Relaxed crystal structures

Ca2EuPd4As4 (Pmmm), relaxed in r2SCAN:
{"group": "Pmmm", "cell": {"a": 4.127, "b": 4.271, "c": 12.697}, "sites": [["Ca", "2q", 0, 0, 0.3008], ["Eu", "1e", 0, 0.5, 0], ["Pd", "1d", 0.5, 0, 0.5], ["Pd", "1g", 0, 0.5, 0.5], ["Pd", "2t", 0.5, 0.5, 0.1913], ["As", "2s", 0.5, 0, 0.1002], ["As", "2t", 0.5, 0.5, 0.3821]]}

CaRh2PdB2 (Cmmm), relaxed in r2SCAN:
{"group": "Cmmm", "cell": {"a": 5.52, "b": 9.432, "c": 3.064}, "sites": [["Ca", "2a", 0, 0, 0], ["Pd", "2c", 0.5, 0, 0.5], ["Rh", "4f", 0.25, 0.25, 0.5], ["B", "4i", 0, 0.324, 0]]}

Ca2Rh2PdSi (C2/m), relaxed in r2SCAN:
{"group": "C2/m", "cell": {"a": 9.622, "b": 5.571, "c": 5.167, "beta": 130.99}, "sites": [["Ca", "4i", 0.3779, 0, 0.1169], ["Pd", "2c", 0, 0, 0.5], ["Rh", "4f", 0.25, 0.25, 0.5], ["Si", "2a", 0, 0, 0]]}

Ca2PdPt2Be (C2/m), relaxed in r2SCAN:
{"group": "C2/m", "cell": {"a": 9.598, "b": 5.551, "c": 5.091, "beta": 130.14}, "sites": [["Ca", "4i", 0.3751, 0, 0.12], ["Pd", "2c", 0, 0, 0.5], ["Pt", "4f", 0.25, 0.25, 0.5], ["Be", "2a", 0, 0, 0]]}

Ca2PdPt2Be (Cmcm), relaxed in r2SCAN:
{"group": "Cmcm", "cell": {"a": 5.565, "b": 9.59, "c": 7.833}, "sites": [["Ca", "8f", 0, 0.3333, 0.0613], ["Pd", "4c", 0, 0.8304, 0.25], ["Pt", "8g", 0.2448, 0.077, 0.25], ["Be", "4a", 0, 0, 0]]}

Ca4Pd3Pt3Be2 (R-3m), relaxed in r2SCAN:
{"group": "R-3m", "cell": {"a": 5.546, "c": 23.461}, "sites": [["Ca", "6c", 0, 0, 0.0633], ["Ca", "6c", 0, 0, 0.4362], ["Pt", "9e", 0.5, 0, 0], ["Pd", "9d", 0.5, 0, 0.5], ["Be", "6c", 0, 0, 0.2531]]}

Ca2Ir2PdSi (C2/m), relaxed in r2SCAN:
{"group": "C2/m", "cell": {"a": 9.604, "b": 5.543, "c": 5.205, "beta": 130.88}, "sites": [["Ca", "4i", 0.3801, 0, 0.123], ["Pd", "2c", 0, 0, 0.5], ["Ir", "4f", 0.25, 0.25, 0.5], ["Si", "2a", 0, 0, 0]]}

Ca2PdPt2Be (C2/m), relaxed in PBEsol:
{"group": "C2/m", "cell": {"a": 9.513, "b": 5.502, "c": 5.05, "beta": 129.92}, "sites": [["Ca", "4i", 0.3753, 0, 0.1217], ["Pd", "2c", 0, 0, 0.5], ["Pt", "4f", 0.25, 0.25, 0.5], ["Be", "2a", 0, 0, 0]]}

Ca2PdPt2Be (P21/m), relaxed in r2SCAN:
{"group": "P2_1/m", "cell": {"a": 7.031, "b": 4.196, "c": 7.506, "beta": 88}, "sites": [["Ca", "2e", 0.018, 0.25, 0.6849], ["Ca", "2e", 0.5, 0.25, 0.808], ["Be", "2e", 0.1571, 0.25, 0.0798], ["Pd", "2e", 0.6635, 0.25, 0.4175], ["Pt", "2e", 0.8274, 0.25, 0.0632], ["Pt", "2e", 0.2723, 0.25, 0.3521]]}

Ca2PdPt2Be (P43212), relaxed in r2SCAN:
{"group": "P4_32_12", "cell": {"a": 7.419, "c": 7.556}, "sites": [["Ca", "8b", 0.7415, 0.9901, 0.1184], ["Pd", "4a", 0.6025, 0.6025, 0], ["Pt", "8b", 0.3494, 0.8784, 0.977], ["Be", "4a", 0.1335, 0.1335, 0]]}

Ca2PdPt2Be (Pbcm), relaxed in r2SCAN:
{"group": "Pbcm", "cell": {"a": 5.107, "b": 14.67, "c": 5.544}, "sites": [["Ca", "4d", 0.9319, 0.3129, 0.25], ["Ca", "4d", 0.4682, 0.4378, 0.25], ["Pd", "4d", 0.7017, 0.1264, 0.25], ["Be", "4d", 0.1968, 0.1249, 0.25], ["Pt", "4a", 0, 0, 0], ["Pt", "4c", 0.3988, 0.25, 0]]}
